Relaxed structures from a DFT study of iPrNH2 adsorbed on bare Cu(111)

They can include metastable forms and reference structures, such as a clean host or a free molecule. Learned potentials proposed many of the starting structures, and made any amorphous part.

A slab (C3Cu64H9N), relaxed in r2SCAN+rVV10 with the first 32 atoms held:
77
Lattice="10.07 0 0 -5.035 8.7209 0 0 0 27" pbc="T T F"
Cu 0 1.454 5
Cu 2.518 1.454 5
Cu 5.035 1.454 5
Cu 7.553 1.454 5
Cu -1.259 3.634 5
Cu 1.259 3.634 5
Cu 3.776 3.634 5
Cu 6.294 3.634 5
Cu -2.518 5.814 5
Cu 0 5.814 5
Cu 2.518 5.814 5
Cu 5.035 5.814 5
Cu -3.776 7.994 5
Cu -1.259 7.994 5
Cu 1.259 7.994 5
Cu 3.776 7.994 5
Cu 1.259 0.727 7.056
Cu 3.776 0.727 7.056
Cu 6.294 0.727 7.056
Cu 8.811 0.727 7.056
Cu 0 2.907 7.056
Cu 2.518 2.907 7.056
Cu 5.035 2.907 7.056
Cu 7.553 2.907 7.056
Cu -1.259 5.087 7.056
Cu 1.259 5.087 7.056
Cu 3.776 5.087 7.056
Cu 6.294 5.087 7.056
Cu -2.518 7.267 7.056
Cu 0 7.267 7.056
Cu 2.518 7.267 7.056
Cu 5.035 7.267 7.056
Cu 2.483 0.022 9.095
Cu 4.998 0.02 9.089
Cu 7.515 0.043 9.132
Cu 10.034 0.021 9.093
Cu 1.222 2.203 9.092
Cu 3.739 2.205 9.085
Cu 6.275 2.191 9.126
Cu 8.755 2.192 9.132
Cu -0.034 4.381 9.092
Cu 2.482 4.381 9.093
Cu 4.995 4.38 9.085
Cu 7.516 4.383 9.089
Cu -1.296 6.562 9.1
Cu 1.224 6.56 9.091
Cu 3.739 6.561 9.093
Cu 6.258 6.56 9.095
Cu -0.022 1.477 11.11
Cu 2.475 1.481 11.129
Cu 4.962 1.475 11.095
Cu -1.298 3.686 11.105
Cu 1.217 3.663 11.123
Cu 3.732 3.66 11.126
Cu 6.239 3.686 11.096
Cu -2.564 5.844 11.136
Cu -0.045 5.84 11.137
Cu 2.471 5.836 11.124
Cu 4.99 5.837 11.129
Cu -3.813 8.016 11.124
Cu -1.308 8.02 11.136
Cu 1.194 8.002 11.104
Cu 3.745 8.002 11.111
Cu 7.52 1.472 11.316
N 7.247 1.614 13.403
H 6.333 1.181 13.523
H -0.054 1.573 13.459
H 7.094 2.614 13.525
H 3.804 8.068 13.456
C -0.579 1.848 14.385
H -0.7 2.933 14.389
H 2.311 7.835 14.378
C 3.278 8.344 14.38
C 8.162 1.127 14.474
H 0.062 1.567 15.223
H 3.866 7.968 15.219
H 7.696 1.372 15.439

A slab (C3Cu64H9N), relaxed in r2SCAN+rVV10 with the first 32 atoms held:
77
Lattice="10.07 0 0 -5.035 8.7209 0 0 0 27" pbc="T T F"
Cu 0 1.454 5
Cu 2.518 1.454 5
Cu 5.035 1.454 5
Cu 7.553 1.454 5
Cu -1.259 3.634 5
Cu 1.259 3.634 5
Cu 3.776 3.634 5
Cu 6.294 3.634 5
Cu -2.518 5.814 5
Cu 0 5.814 5
Cu 2.518 5.814 5
Cu 5.035 5.814 5
Cu -3.776 7.994 5
Cu -1.259 7.994 5
Cu 1.259 7.994 5
Cu 3.776 7.994 5
Cu 1.259 0.727 7.056
Cu 3.776 0.727 7.056
Cu 6.294 0.727 7.056
Cu 8.811 0.727 7.056
Cu 0 2.907 7.056
Cu 2.518 2.907 7.056
Cu 5.035 2.907 7.056
Cu 7.553 2.907 7.056
Cu -1.259 5.087 7.056
Cu 1.259 5.087 7.056
Cu 3.776 5.087 7.056
Cu 6.294 5.087 7.056
Cu -2.518 7.267 7.056
Cu 0 7.267 7.056
Cu 2.518 7.267 7.056
Cu 5.035 7.267 7.056
Cu 2.479 0.019 9.089
Cu 4.999 0.021 9.093
Cu 7.518 0.02 9.093
Cu 10.034 0.021 9.095
Cu 1.222 2.197 9.09
Cu 3.74 2.199 9.097
Cu 6.257 2.201 9.101
Cu 8.776 2.197 9.091
Cu -0.038 4.402 9.129
Cu 2.482 4.38 9.092
Cu 5 4.381 9.096
Cu 7.516 4.38 9.089
Cu -1.278 6.552 9.126
Cu 1.203 6.553 9.13
Cu 3.74 6.563 9.091
Cu 6.256 6.565 9.085
Cu -0.045 1.476 11.129
Cu 2.472 1.477 11.134
Cu 4.989 1.483 11.136
Cu 7.507 1.478 11.138
Cu -1.322 3.638 11.101
Cu 1.229 3.635 11.104
Cu 3.737 3.655 11.127
Cu 6.245 3.659 11.136
Cu -2.592 5.836 11.097
Cu 2.496 5.837 11.106
Cu 4.992 5.841 11.13
Cu -3.822 8.02 11.127
Cu -1.313 8.044 11.107
Cu 1.22 8.043 11.11
Cu 3.734 8.022 11.126
Cu -0.037 5.84 11.295
N -0.225 5.797 13.371
H -1.193 5.503 13.49
H 2.446 5.927 13.482
H 0.837 4.021 13.594
H -0.181 6.754 13.716
C 0.66 4.925 14.194
C 1.979 5.631 14.43
H 2.678 4.976 14.951
H 1.834 6.533 15.032
H -0.967 4.012 15.295
C -0.025 4.529 15.492
H 0.611 3.858 16.072
H -0.235 5.412 16.104

A slab (C3Cu64H9N), relaxed in r2SCAN+rVV10 with the first 32 atoms held:
77
Lattice="10.07 0 0 -5.035 8.7209 0 0 0 27" pbc="T T F"
Cu 0 1.454 5
Cu 2.518 1.454 5
Cu 5.035 1.454 5
Cu 7.553 1.454 5
Cu -1.259 3.634 5
Cu 1.259 3.634 5
Cu 3.776 3.634 5
Cu 6.294 3.634 5
Cu -2.518 5.814 5
Cu 0 5.814 5
Cu 2.518 5.814 5
Cu 5.035 5.814 5
Cu -3.776 7.994 5
Cu -1.259 7.994 5
Cu 1.259 7.994 5
Cu 3.776 7.994 5
Cu 1.259 0.727 7.056
Cu 3.776 0.727 7.056
Cu 6.294 0.727 7.056
Cu 8.811 0.727 7.056
Cu 0 2.907 7.056
Cu 2.518 2.907 7.056
Cu 5.035 2.907 7.056
Cu 7.553 2.907 7.056
Cu -1.259 5.087 7.056
Cu 1.259 5.087 7.056
Cu 3.776 5.087 7.056
Cu 6.294 5.087 7.056
Cu -2.518 7.267 7.056
Cu 0 7.267 7.056
Cu 2.518 7.267 7.056
Cu 5.035 7.267 7.056
Cu 2.478 0.023 9.093
Cu 5 0.022 9.096
Cu 7.518 0.022 9.097
Cu 10.033 0.021 9.097
Cu 1.222 2.201 9.097
Cu 3.739 2.201 9.099
Cu 6.258 2.201 9.099
Cu 8.775 2.197 9.094
Cu -0.036 4.384 9.101
Cu 2.481 4.382 9.098
Cu 4.998 4.382 9.098
Cu 7.516 4.383 9.098
Cu -1.295 6.56 9.105
Cu 1.221 6.562 9.1
Cu 3.741 6.563 9.096
Cu 6.256 6.563 9.097
Cu -0.046 1.479 11.131
Cu 2.47 1.481 11.133
Cu 4.989 1.483 11.132
Cu 7.506 1.48 11.133
Cu -1.31 3.649 11.112
Cu 1.217 3.654 11.126
Cu 3.732 3.66 11.132
Cu 6.245 3.659 11.13
Cu -2.579 5.839 11.128
Cu -0.036 5.841 11.134
Cu 2.481 5.841 11.126
Cu 4.986 5.841 11.132
Cu -3.823 8.023 11.128
Cu -1.31 8.035 11.114
Cu 1.216 8.029 11.123
Cu 3.732 8.021 11.131
H -0.308 5.871 13.004
H -2.425 4.892 13.84
H -2.555 6.538 13.826
C -0.628 5.865 14.101
H -0.302 3.734 14.248
N -2.058 5.753 14.235
H -0.648 8.024 14.17
H 0.925 7.301 14.519
H 1.134 4.713 14.565
C 0.054 4.657 14.714
C -0.15 7.187 14.668
H -0.37 7.241 15.737
H -0.158 4.607 15.784

A slab (C3Cu64H9N), relaxed in rev-vdW-DF2 with the first 32 atoms held:
77
Lattice="10.204 0 0 -5.102 8.8369 0 0 0 27.3591" pbc="T T F"
Cu 0 1.473 5.066
Cu 2.551 1.473 5.066
Cu 5.102 1.473 5.066
Cu 7.653 1.473 5.066
Cu -1.276 3.682 5.066
Cu 1.276 3.682 5.066
Cu 3.826 3.682 5.066
Cu 6.378 3.682 5.066
Cu -2.551 5.891 5.066
Cu 0 5.891 5.066
Cu 2.551 5.891 5.066
Cu 5.102 5.891 5.066
Cu -3.826 8.1 5.066
Cu -1.276 8.1 5.066
Cu 1.276 8.1 5.066
Cu 3.826 8.1 5.066
Cu 1.276 0.737 7.15
Cu 3.826 0.737 7.15
Cu 6.378 0.737 7.15
Cu 8.928 0.737 7.15
Cu 0 2.946 7.15
Cu 2.551 2.946 7.15
Cu 5.102 2.946 7.15
Cu 7.653 2.946 7.15
Cu -1.276 5.155 7.15
Cu 1.276 5.155 7.15
Cu 3.826 5.155 7.15
Cu 6.378 5.155 7.15
Cu -2.551 7.364 7.15
Cu 0 7.364 7.15
Cu 2.552 7.364 7.15
Cu 5.102 7.364 7.15
Cu 2.515 0.019 9.207
Cu 5.069 0.02 9.21
Cu 7.622 0.019 9.21
Cu 10.171 0.021 9.214
Cu 1.241 2.226 9.208
Cu 3.793 2.227 9.216
Cu 6.344 2.229 9.219
Cu 8.897 2.225 9.209
Cu 2.519 4.437 9.209
Cu 5.07 4.439 9.215
Cu 7.62 4.437 9.207
Cu -0.034 4.461 9.249
Cu -1.291 6.638 9.245
Cu 1.221 6.638 9.249
Cu 3.794 6.649 9.207
Cu 6.343 6.651 9.204
Cu -1.332 3.685 11.248
Cu -2.621 5.911 11.243
Cu 2.537 5.912 11.248
Cu -0.039 1.495 11.279
Cu 2.51 1.495 11.282
Cu 5.061 1.501 11.284
Cu 7.614 1.496 11.285
Cu 1.252 3.682 11.252
Cu 3.792 3.702 11.277
Cu 6.334 3.705 11.284
Cu 5.063 5.917 11.279
Cu -3.867 8.125 11.275
Cu 1.243 8.149 11.256
Cu 3.79 8.127 11.273
Cu -1.325 8.15 11.252
Cu -0.029 5.918 11.452
N -0.24 5.891 13.55
H -1.191 5.516 13.653
H 2.433 6.214 13.686
H 0.954 4.2 13.833
H -0.284 6.864 13.877
C 0.7 5.109 14.41
C 1.965 5.919 14.641
H 2.702 5.33 15.206
H 1.746 6.838 15.211
H -0.878 4.101 15.523
C 0.028 4.695 15.716
H 0.711 4.08 16.321
H -0.253 5.579 16.311

A slab (C3Cu64H9N), relaxed in vdW-DF2 with the first 32 atoms held:
77
Lattice="10.6168 0 0 -5.3084 9.1944 0 0 0 28.4661" pbc="T T F"
Cu 0 1.533 5.271
Cu 2.655 1.533 5.271
Cu 5.308 1.533 5.271
Cu 7.963 1.533 5.271
Cu -1.327 3.831 5.271
Cu 1.327 3.831 5.271
Cu 3.981 3.831 5.271
Cu 6.636 3.831 5.271
Cu -2.655 6.13 5.271
Cu 0 6.13 5.271
Cu 2.655 6.13 5.271
Cu 5.308 6.13 5.271
Cu -3.981 8.428 5.271
Cu -1.327 8.428 5.271
Cu 1.327 8.428 5.271
Cu 3.981 8.428 5.271
Cu 1.327 0.766 7.439
Cu 3.981 0.766 7.439
Cu 6.636 0.766 7.439
Cu 9.289 0.766 7.439
Cu 0 3.065 7.439
Cu 2.655 3.065 7.439
Cu 5.308 3.065 7.439
Cu 7.963 3.065 7.439
Cu -1.327 5.363 7.439
Cu 1.327 5.363 7.439
Cu 3.981 5.363 7.439
Cu 6.636 5.363 7.439
Cu -2.655 7.662 7.439
Cu 0 7.662 7.439
Cu 2.655 7.662 7.439
Cu 5.308 7.662 7.439
Cu 2.627 0.013 9.576
Cu 5.285 0.014 9.579
Cu 7.942 0.013 9.578
Cu 10.594 0.015 9.585
Cu 1.302 2.309 9.575
Cu 3.957 2.311 9.586
Cu 6.611 2.313 9.589
Cu 9.269 2.308 9.576
Cu -0.025 4.639 9.631
Cu 2.632 4.61 9.576
Cu 5.285 4.612 9.586
Cu 7.94 4.61 9.577
Cu -1.33 6.899 9.625
Cu 1.277 6.899 9.631
Cu 3.96 6.913 9.574
Cu 6.61 6.915 9.572
Cu -0.021 1.544 11.743
Cu 2.63 1.545 11.748
Cu 7.941 1.546 11.747
Cu 5.284 1.553 11.748
Cu -1.371 3.818 11.707
Cu 1.325 3.815 11.708
Cu 3.965 3.841 11.742
Cu 6.608 3.844 11.748
Cu -2.717 6.139 11.699
Cu 2.666 6.141 11.701
Cu 5.286 6.146 11.744
Cu -4.005 8.443 11.741
Cu 3.963 8.445 11.737
Cu -1.362 8.475 11.71
Cu 1.315 8.475 11.715
Cu -0.003 6.148 11.941
H -1.189 5.766 14.237
N -0.237 6.127 14.151
H 2.463 6.392 14.355
H 0.931 4.42 14.487
H -0.276 7.096 14.472
C 0.686 5.329 15.046
C 1.972 6.127 15.295
H 1.756 7.051 15.842
H 2.674 5.536 15.886
H -0.924 4.355 16.154
C -0.016 4.929 16.357
H -0.289 5.813 16.94
H 0.644 4.308 16.967

The free adsorbate (C3H9N), relaxed in rev-vdW-DF2:
13
C3H9N
C 1.327 -0.34 0.272
C -0.053 -0.121 -0.338
C -0.602 1.26 0.004
N -0.971 -1.138 0.196
H 1.715 -1.34 0.027
H 2.045 0.402 -0.106
H 1.272 -0.254 1.367
H 0.046 -0.186 -1.444
H 0.057 2.05 -0.382
H -0.687 1.371 1.095
H -1.601 1.41 -0.433
H -0.645 -2.078 -0.04
H -1.902 -1.036 -0.216

The free adsorbate (C3H9N), relaxed in vdW-DF2:
13
C3H9N
C 1.34 -0.343 0.275
C -0.051 -0.119 -0.34
C -0.608 1.273 0.005
N -0.982 -1.151 0.196
H 1.721 -1.338 0.03
H 2.053 0.393 -0.103
H 1.289 -0.257 1.363
H 0.045 -0.186 -1.435
H 0.046 2.057 -0.382
H -0.692 1.386 1.088
H -1.6 1.417 -0.431
H -0.655 -2.084 -0.046
H -1.905 -1.049 -0.22
